Relaxed surfaces of Sc4TiN4 (I4/m)

Miller indices refer to the conventional cell with roughly a = 7.0 Å, c = 4.5 Å. A slab's termination, or an adsorbate's site, needn't be the most stable one. Unless it was free, the lattice is the bulk crystal's, which may come from another functional.

A (310) slab (20 N, 20 Sc and 5 Ti atoms), relaxed in r2SCAN+rVV10:
45
Lattice="4.4903 0 0 2.2452 11.066 0 0 0 23.9156" pbc="T T F"
Sc 2.245 8.831 7.443
N 4.49 0.159 7.485
N 4.49 4.253 7.523
N 2.245 6.649 7.479
Sc 2.245 4.5 7.55
Sc 4.49 6.686 7.596
N 4.49 8.879 7.587
Sc 4.49 10.995 7.6
Ti 4.49 2.201 7.728
Sc 4.49 0.034 9.746
N 4.49 2.2 9.691
Sc 4.49 4.425 9.691
N 4.49 6.714 9.696
N 4.49 10.986 9.72
Sc 2.245 2.25 9.85
N 2.245 4.439 9.769
Sc 2.245 6.583 9.771
Ti 4.49 8.853 9.751
N 2.245 6.56 11.95
Sc 4.49 6.723 11.916
N 4.491 8.845 11.894
Sc 4.49 11.033 11.879
N 4.49 0.008 12.022
Sc 4.49 2.13 11.999
N 2.246 2.293 11.966
Ti 2.245 4.426 11.958
Sc 2.245 8.886 12.037
Sc 2.245 2.269 14.144
N 2.245 4.414 14.147
Sc 2.245 6.603 14.066
Ti 0 0 14.164
N 4.49 2.138 14.22
Sc 4.49 4.428 14.225
N 4.49 6.652 14.224
Sc 4.49 8.818 14.169
N 2.245 8.933 14.195
Ti 4.49 6.652 16.187
Sc 4.49 2.166 16.32
Sc 2.245 8.924 16.316
N 2.245 11.04 16.329
N 2.245 2.204 16.436
Sc 2.245 4.352 16.365
N 4.491 4.6 16.393
N 4.49 8.694 16.431
Sc 2.245 0.021 16.472

A (101) slab (12 N, 12 Sc and 3 Ti atoms), relaxed in r2SCAN+rVV10:
27
Lattice="5.4343 0 0 0.9276 5.3546 0 0 0 25.4187" pbc="T T F"
Sc 5.554 2.983 7.55
N 4.77 4.81 8.031
Sc 2.795 1.277 8.235
N 1.761 3.462 8.603
Ti 0.052 0.054 8.863
N 4.557 1.993 9.203
Sc 3.548 3.966 9.623
N 1.8 0.611 10.009
Sc 0.921 2.533 10.447
Sc 3.609 1.288 11.239
N 2.764 3.206 11.605
Sc 1.877 5.174 11.976
N 5.385 1.873 12.349
Ti 4.507 3.793 12.709
N 2.701 0.359 13.07
Sc 1.702 2.412 13.443
N 0.815 4.38 13.814
Sc 4.477 0.944 14.18
Sc 2.659 5.053 14.971
N 0.852 1.621 15.41
Sc 5.466 3.62 15.796
N 3.529 0.238 16.216
Ti 2.6 2.177 16.556
N 1.818 4.125 16.816
Sc 5.291 0.954 17.183
N 4.244 2.776 17.387
Sc 3.46 4.603 17.869

A (001) slab (20 N, 20 Sc and 5 Ti atoms), relaxed in r2SCAN+rVV10:
45
Lattice="6.9988 0 0 0 6.9988 0 0 0 23.8806" pbc="T T F"
Ti 0 0 7.42
N 4.989 0.67 7.449
N 0.67 2.01 7.449
N 6.328 4.989 7.449
N 2.01 6.328 7.449
Sc 2.717 1.313 7.486
Sc 5.685 2.717 7.486
Sc 1.313 4.281 7.486
Sc 4.281 5.685 7.486
Sc 4.842 0.751 9.702
N 2.818 1.447 9.662
Sc 0.751 2.156 9.702
N 5.551 2.818 9.662
Ti 3.499 3.499 9.654
N 1.447 4.181 9.662
Sc 6.248 4.842 9.702
N 4.181 5.551 9.662
Sc 2.156 6.248 9.702
Ti 0 0 11.94
N 4.969 0.669 11.94
Sc 2.748 1.342 11.94
N 0.669 2.03 11.94
Sc 5.657 2.748 11.94
Sc 1.342 4.251 11.94
N 6.329 4.969 11.94
Sc 4.251 5.657 11.94
N 2.03 6.329 11.94
Sc 4.842 0.751 14.179
N 2.818 1.447 14.219
Sc 0.751 2.156 14.179
N 5.551 2.818 14.219
Ti 3.499 3.499 14.227
N 1.447 4.181 14.219
Sc 6.248 4.842 14.179
N 4.181 5.551 14.219
Sc 2.156 6.248 14.179
N 4.989 0.67 16.432
Sc 2.717 1.313 16.395
N 0.67 2.01 16.432
Sc 5.685 2.717 16.395
Sc 1.313 4.281 16.395
N 6.328 4.989 16.432
Sc 4.281 5.685 16.395
N 2.01 6.328 16.432
Ti 0 0 16.461

A (123) slab (32 N, 32 Sc and 8 Ti atoms), relaxed in r2SCAN+rVV10:
72
Lattice="5.4343 0 0 -0.9276 14.9867 0 0 0 26.982" pbc="T T F"
Sc 3.162 0.639 7.529
N 3.047 13.96 8.241
N 4.719 1.635 8.297
Ti -0.7 14.939 8.739
Sc 0.889 2.878 8.788
Sc 3.785 12.161 8.81
Sc 2.042 5.894 8.865
N 1.925 1.039 9.28
N 2.808 4.139 9.503
N 0.001 13.114 9.491
N 3.696 6.831 9.601
Ti 4.587 5.158 10.019
Sc 3.648 2.264 10.076
Sc -0.145 8.122 10.129
Sc 1.8 14.104 10.099
Sc 0.904 11.179 10.261
N 0.019 3.281 10.728
N 0.875 6.284 10.653
N 2.742 12.189 10.716
N 1.802 9.356 10.861
Sc 2.625 7.486 11.394
Ti 3.534 10.352 11.398
Sc 0.985 1.358 11.527
Sc 1.739 4.331 11.45
Sc 4.534 13.315 11.524
N 4.44 8.504 12.056
N -0.065 11.446 12.142
N 2.72 2.398 12.154
N 0.94 14.475 12.186
Ti 3.598 0.55 12.835
Sc 4.5 3.471 12.816
Sc 0 6.55 12.818
Sc 0.755 9.535 12.803
Sc 1.776 12.63 12.844
N -0.098 1.617 13.48
N 0.894 4.68 13.502
N 1.75 7.572 13.482
N 3.553 13.712 13.5
Ti 2.632 5.747 14.147
Sc 3.527 8.654 14.138
Sc 1.73 2.826 14.166
Sc 4.548 11.749 14.179
Sc -0.131 14.734 14.164
N 3.511 3.9 14.828
N 4.364 6.809 14.796
N -0.066 9.838 14.84
N 0.863 12.78 14.926
Sc 4.492 1.966 15.532
Sc -0.189 4.939 15.455
Sc 0.769 7.969 15.458
Ti 1.769 10.932 15.584
Sc 2.678 13.798 15.588
N 3.501 11.928 16.12
N 5.356 0.014 16.329
N 0.777 3.016 16.254
N 2.561 9.095 16.266
Sc 4.399 10.105 16.721
Sc 2.583 4.034 16.905
Sc 3.504 7.18 16.882
Sc 0.014 13.162 16.853
Ti 1.644 1.139 16.963
N 1.608 14.453 17.381
N 3.422 2.158 17.479
N -0.132 8.17 17.49
N 4.306 5.259 17.702
Sc 4.189 0.403 18.117
Sc -0.092 3.419 18.194
Ti 0.569 6.345 18.243
Sc 1.518 9.123 18.172
N 1.511 4.662 18.685
N 2.256 7.324 18.741
Sc 3.069 5.658 19.453

A (201) slab (32 N, 32 Sc and 8 Ti atoms), relaxed in r2SCAN+rVV10 with the first 31 atoms held:
72
Lattice="6.9988 0 0 0 11.3857 0 0 0 27.5042" pbc="T T F"
N 1.471 4.334 11.52
Sc 4.833 10.081 11.59
Sc 5.665 1.685 11.774
N 2.029 7.432 11.844
Sc 6.24 4.742 12.044
N 2.83 10.519 12.152
Ti 0 7.844 12.372
N 4.169 5.169 12.592
Sc 0.759 10.946 12.7
N 4.97 8.256 12.9
Sc 1.334 2.617 12.97
Sc 2.166 5.607 13.154
N 5.528 11.354 13.224
Sc 2.741 8.664 13.424
N 6.329 3.055 13.532
Ti 3.499 0.38 13.752
N 0.67 9.091 13.972
Sc 4.258 3.482 14.08
N 1.471 0.792 14.28
Sc 4.833 6.539 14.35
Sc 5.665 9.529 14.534
N 2.029 3.89 14.604
Sc 6.24 1.2 14.804
N 2.83 6.977 14.912
Ti 0 4.302 15.132
N 4.169 1.627 15.352
Sc 0.759 7.404 15.46
N 4.97 4.714 15.661
Sc 1.334 10.461 15.731
Sc 2.166 2.065 15.914
N 5.528 7.812 15.984
Sc 1.191 9.535 7.644
N 6.321 10.07 8.221
Sc 4.293 10.408 8.614
N 1.213 7.933 8.872
Sc 4.794 2.347 8.968
N 1.977 10.832 9.051
Sc 6.199 8.206 9.355
Ti 6.993 0.045 9.507
N 2.896 2.716 9.61
N 4.238 8.793 9.931
N 4.905 0.455 10.037
Sc 0.832 3.014 9.951
Sc 1.346 6.276 10.206
Sc 2.17 9.132 10.413
N 5.505 3.466 10.493
Sc 2.735 0.785 10.597
N 6.381 6.663 10.871
Ti 3.5 3.985 10.979
N 0.689 1.272 11.176
Sc 4.277 7.031 11.314
Sc 2.719 5.137 16.196
N 6.309 10.868 16.311
Ti 3.477 8.175 16.541
N 0.606 5.485 16.64
Sc 4.253 11.359 16.919
Sc 4.876 2.955 17.022
N 1.491 8.685 17.019
Sc 5.644 5.933 17.201
N 2.08 0.315 17.466
Sc 6.16 9.138 17.556
N 2.825 3.477 17.701
N 4.092 9.439 17.892
Ti 0.019 0.729 17.963
Sc 0.709 3.944 18.181
N 5.025 1.24 18.431
Sc 2.191 9.809 18.544
N 5.588 4.279 18.747
Sc 2.691 1.749 18.974
Ti 3.768 4.568 19.087
N 0.615 2.086 19.266
Sc 5.719 2.439 19.912

A (132) slab (28 N, 28 Sc and 7 Ti atoms), relaxed in r2SCAN+rVV10 with the first 26 atoms held:
63
Lattice="5.4343 0 0 -1.7241 12.8394 0 0 0 27.0848" pbc="T T F"
N 3.593 2.843 11.535
Sc 0.159 9.247 11.462
N 0.98 4.329 11.845
Sc 2.804 10.88 11.754
N 3.658 5.998 12.088
Sc 0.11 12.286 12.178
N 1.045 7.483 12.398
Sc 4.479 1.079 12.471
Ti 1.855 2.605 12.754
Sc 4.666 4.13 13.038
N 0.941 10.565 13.111
Sc 1.876 5.763 13.33
N 3.763 12.051 13.421
N 2.73 0.881 13.664
Sc -0.818 7.168 13.755
N 0.117 2.366 13.974
Sc 1.827 8.801 14.047
Ti -0.797 10.327 14.33
Sc 2.014 11.852 14.614
N 0.014 5.448 14.687
Sc 0.949 0.646 14.906
N 2.835 6.933 14.997
N 0.079 8.603 15.24
Sc 3.689 2.051 15.331
Sc 0.9 3.684 15.623
N 2.9 10.088 15.55
Sc 0.979 1.847 7.601
Sc 3.74 3.65 7.915
N 1.651 0.228 8.577
N 4.694 1.794 8.713
N 1.964 3.195 8.868
Sc 3.593 9.585 9.153
Sc 0.948 11.385 9.314
N 4.491 4.753 9.364
Ti 3.711 12.747 9.538
Sc 2.886 1.509 9.877
Sc 0.091 3.171 10.214
N 4.352 8.034 10.162
N 1.934 9.462 10.3
N -0.834 11.037 10.445
Sc 2.764 4.57 10.581
Sc -0.133 6.24 10.717
N 1.945 12.578 10.803
Ti 2.712 7.711 11.181
Ti 3.762 5.228 15.933
N 4.567 0.36 16.268
Sc 1.132 6.686 16.275
Sc 3.72 8.359 16.503
N 1.897 1.905 16.632
N 4.551 3.475 16.784
Sc 1.018 9.872 16.788
N 2.129 4.908 16.919
Sc 3.666 11.418 17.203
Ti 2.821 0.143 17.541
Sc 0.139 1.526 17.769
Sc 2.894 3.339 17.93
N 1.794 8.158 17.865
N -0.819 9.617 18.2
N 1.888 11.219 18.388
N -0.565 12.679 18.513
Ti 0.198 8.12 18.89
Sc 2.719 9.443 19.275
Sc 0.172 11.092 19.532

A (213) slab (32 N, 32 Sc and 8 Ti atoms), relaxed in r2SCAN+rVV10:
72
Lattice="5.4343 0 0 0.9276 14.9867 0 0 0 26.4389" pbc="T T F"
Sc 3.154 0.984 7.472
N 4.903 14.173 7.709
Sc 5.649 12.286 7.765
Ti 0.218 0 8.455
N 4.705 1.735 8.476
N 1.868 12.999 8.662
Sc 2.836 10.851 8.865
Sc 4.632 7.144 9.111
N 3.863 9.028 9.127
N 1.907 0.898 9.254
Sc 0.857 2.836 9.296
Sc 3.643 13.788 9.511
N 4.609 11.79 9.603
Ti 5.513 9.82 9.78
N 0.841 7.866 10.025
Sc 1.799 5.752 10.244
N 2.741 3.827 10.335
Sc 3.609 1.874 10.354
N 1.824 10.649 10.747
Sc 0.97 12.633 10.671
Sc 2.636 8.629 10.89
N 3.625 6.597 10.959
Ti 4.457 4.64 11.105
N 5.403 2.678 11.262
Sc 0.964 0.582 11.48
N 2.788 13.585 11.616
Sc 3.629 11.628 11.758
Sc 5.411 7.449 12.044
N 0.837 5.492 12.128
Sc 1.704 3.471 12.257
N 2.712 1.394 12.385
Ti 4.519 14.434 12.528
N 5.393 12.482 12.678
Sc 0.95 10.397 12.84
N 1.822 8.393 12.998
Sc 2.668 6.443 13.127
Sc 4.49 2.246 13.312
N 5.337 0.296 13.441
Sc 1.702 13.279 13.599
N 2.693 11.194 13.761
Ti 3.567 9.242 13.911
N 4.446 7.295 14.054
Sc 5.455 5.219 14.182
N 0.888 3.197 14.311
Sc 1.747 1.24 14.395
Sc 4.457 12.048 14.681
N 5.298 10.091 14.823
Sc 0.76 8.107 14.959
N 1.755 6.012 15.177
Ti 2.701 4.05 15.334
Sc 4.522 0.06 15.549
N 3.533 2.092 15.48
N 0.828 13.027 15.692
Sc 1.682 11.043 15.768
N 4.418 4.862 16.104
Sc 3.549 6.815 16.085
Sc 5.36 2.937 16.194
N 0.883 0.823 16.414
Ti 2.573 13.856 16.659
N 3.477 11.886 16.835
Sc 4.443 9.888 16.928
Sc 0.867 5.854 17.143
N 5.252 7.791 17.185
Sc 2.527 1.545 17.328
N 4.223 14.648 17.312
Sc 5.25 12.825 17.573
N 0.783 10.677 17.777
N 2.454 6.955 17.963
Ti 1.506 8.69 17.984
N 3.183 9.503 18.73
Sc 2.437 11.39 18.674
Sc 4.004 7.706 18.967

A (112) slab (20 N, 20 Sc and 5 Ti atoms), relaxed in r2SCAN+rVV10:
45
Lattice="5.4343 0 0 0 9.8977 0 0 0 25.4589" pbc="T T F"
Sc 3.137 0.823 7.497
N 3.953 8.973 7.978
Sc 4.702 7.112 8.286
N 4.692 1.709 8.387
Ti 0.201 9.888 8.607
Sc 0.848 2.914 9.05
N 0.913 7.954 9.093
N 1.89 0.986 9.276
Sc 1.829 5.921 9.599
Sc 2.701 8.85 9.826
N 2.749 4.029 9.951
Sc 3.601 2.103 10.232
N 3.66 6.867 10.177
Ti 4.473 4.944 10.606
N 5.399 3.024 11.02
Sc 0.012 7.866 11.134
Sc 0.951 0.982 11.528
N 0.857 5.931 11.497
Sc 1.7 3.946 11.901
N 1.843 8.934 11.941
N 2.7 1.905 12.31
Sc 2.684 7.015 12.35
Ti 3.579 0 12.729
Sc 4.475 2.883 13.109
N 4.459 7.992 13.149
N 5.316 0.963 13.518
Sc 0.024 5.951 13.558
Sc 0.773 8.916 13.931
N 0.867 3.967 13.962
Sc 1.712 2.032 14.325
N 1.76 6.874 14.439
Ti 2.686 4.953 14.853
Sc 3.557 7.794 15.227
N 3.498 3.03 15.282
N 4.41 5.869 15.508
Sc 4.457 1.048 15.633
Sc 5.329 3.977 15.86
N 5.268 8.912 16.183
N 0.811 1.944 16.366
Sc 0.876 6.984 16.409
Ti 1.523 0.009 16.852
N 2.467 8.189 17.072
Sc 2.456 2.786 17.173
N 3.206 0.925 17.48
Sc 4.021 9.074 17.962

A (121) slab (16 N, 16 Sc and 4 Ti atoms), relaxed in r2SCAN+rVV10 with the first 13 atoms held:
36
Lattice="5.4343 0 0 -2.6516 7.8813 0 0 0 25.1438" pbc="T T F"
N 2.73 1.675 11.254
N 0.117 3.193 11.261
N 0.014 6.355 11.343
N -2.599 7.872 11.35
Sc 0.949 1.693 12.518
Sc 3.738 0.035 12.558
Sc 0.9 4.814 12.612
Ti -1.724 6.365 12.585
Sc 3.689 3.155 12.653
N -0.849 4.858 13.821
N 1.973 6.375 13.828
N 4.52 1.656 13.91
N 1.908 3.173 13.917
Sc 2.73 4.591 7.636
Sc 0.184 6.258 7.561
Ti 2.709 7.64 7.677
N -1.709 6.311 8.643
N 1.113 7.794 8.687
N 1.017 4.711 8.782
N 3.459 3.275 8.952
Sc 4.439 1.667 9.962
Ti 1.813 3.163 9.995
Sc -0.75 4.722 9.984
Sc 1.893 6.334 10.084
Sc -0.805 7.869 10.064
Ti 2.823 1.725 15.138
Sc 2.812 4.885 15.106
Sc 5.362 0.15 15.182
Sc 0.06 6.327 15.178
Sc 0.243 3.244 15.308
N 1.187 1.594 16.201
N 1.082 4.943 16.333
N 3.564 0.067 16.388
N -1.811 6.549 16.5
Sc 1.842 0.245 17.48
Sc 1.859 6.306 17.528

A (301) slab (20 N, 20 Sc and 5 Ti atoms), relaxed in r2SCAN+rVV10 with the first 18 atoms held:
45
Lattice="6.9988 0 0 3.4994 7.5903 0 0 0 25.9749" pbc="T T F"
Sc 7.757 6.975 11.065
N 4.97 4.293 11.358
Sc 2.166 1.643 11.59
N 9.828 6.655 11.682
Ti 6.999 3.985 11.952
N 4.169 1.314 12.222
Sc 4.833 6.327 12.314
N 2.029 3.676 12.547
Sc 6.24 0.994 12.839
Sc 4.258 3.37 13.136
N 1.471 0.688 13.428
Sc 9.165 5.627 13.661
N 6.329 3.049 13.753
Ti 3.499 0.379 14.023
N 4.169 5.299 14.292
Sc 1.334 2.721 14.384
N 5.528 0.07 14.617
Sc 6.24 4.978 14.909
Sc 5.707 1.255 7.61
Ti 3.767 3.515 8.015
N 0.606 1.056 8.301
N 5.581 3.29 8.406
Sc 2.681 0.762 8.659
Sc 7.704 3.071 9.011
N 5.022 0.364 9.304
N 2.824 2.709 9.573
Sc 5.649 5.215 9.615
Ti 3.494 7.557 9.847
Sc 4.872 2.316 10.346
N 7.607 4.869 10.25
N 5.566 7.274 10.415
Sc 2.719 4.619 10.753
Sc 4.274 7.358 15.215
N 8.421 4.694 15.562
Sc 5.662 2.004 15.71
N 6.374 7.08 15.715
Ti 3.496 4.432 16.134
N 7.733 1.757 16.244
Sc 8.339 6.818 16.443
N 5.481 3.935 16.708
Sc 2.7 1.295 16.92
Sc 7.791 3.595 17.22
N 4.709 1.12 17.445
N 2.82 3.34 17.683
Sc 4.685 2.937 18.337

A (201) slab (32 N, 32 Sc and 8 Ti atoms), relaxed in r2SCAN+rVV10:
72
Lattice="6.9988 0 0 0 11.3857 0 0 0 26.6643" pbc="T T F"
Sc 3.942 10.393 7.569
Sc 4.806 2.244 7.836
N 1.939 10.903 8.133
N 2.907 2.696 8.491
Ti 0.13 0.127 8.555
Sc 0.832 3.005 8.797
N 3.987 8.882 8.83
N 4.912 0.374 8.92
Sc 1.263 6.187 9.224
N 5.506 3.436 9.336
Sc 2.069 9.268 9.482
Sc 2.781 0.853 9.613
Ti 3.524 3.987 9.801
N 6.423 6.624 9.892
Sc 4.348 7.105 10.017
N 0.685 1.281 10.099
N 1.418 4.382 10.326
Sc 4.86 10.083 10.465
Sc 5.646 1.675 10.695
N 2.003 7.432 10.692
Sc 6.214 4.714 10.866
N 2.82 10.516 11.089
Ti 6.968 7.871 11.291
N 4.18 5.189 11.432
Sc 0.733 10.952 11.653
N 4.975 8.27 11.756
Sc 1.325 2.611 11.865
Sc 2.185 5.612 12.027
N 5.531 11.353 12.147
Sc 2.752 8.665 12.344
N 6.32 3.045 12.399
Ti 3.512 0.376 12.661
Sc 4.248 3.47 12.942
N 0.674 9.116 12.93
N 1.457 0.798 13.217
Sc 4.847 6.532 13.193
N 2.043 3.885 13.447
Sc 5.651 9.536 13.471
Sc 6.25 1.212 13.722
N 2.825 6.952 13.735
Ti 6.986 4.306 14.003
N 4.179 1.637 14.265
Sc 0.747 7.403 14.32
N 4.967 4.715 14.517
Sc 1.314 10.456 14.637
Sc 2.174 2.071 14.799
N 5.523 7.798 14.908
Sc 2.766 5.116 15.011
N 6.318 10.879 15.233
Ti 3.53 8.197 15.373
N 0.679 5.552 15.575
Sc 4.284 11.354 15.798
Sc 4.852 3.007 15.969
N 1.496 8.636 15.972
Sc 5.638 5.985 16.199
N 2.082 0.3 16.338
N 2.814 3.402 16.566
Sc 6.151 8.963 16.647
N 4.075 9.444 16.773
Ti 6.974 0.696 16.863
Sc 0.718 3.829 17.051
Sc 1.43 6.8 17.183
N 4.992 1.246 17.329
Sc 2.237 9.881 17.44
N 5.586 4.308 17.745
N 6.511 7.186 17.834
Sc 2.668 1.678 17.868
Ti 3.369 4.556 18.11
N 0.593 1.987 18.173
N 1.56 5.165 18.532
Sc 5.692 2.438 18.828
Sc 6.556 5.675 19.095
